Relaxed crystal structures

InPaO4 (I41/amd), relaxed in r2SCAN+rVV10:
{"group": "I4_1/amd", "origin": 2, "cell": {"a": 5.271, "c": 10.637}, "sites": [["In", "4a", 0, 0.75, 0.125], ["Pa", "4b", 0, 0.25, 0.375], ["O", "16f", 0.2524, 0, 0]]}
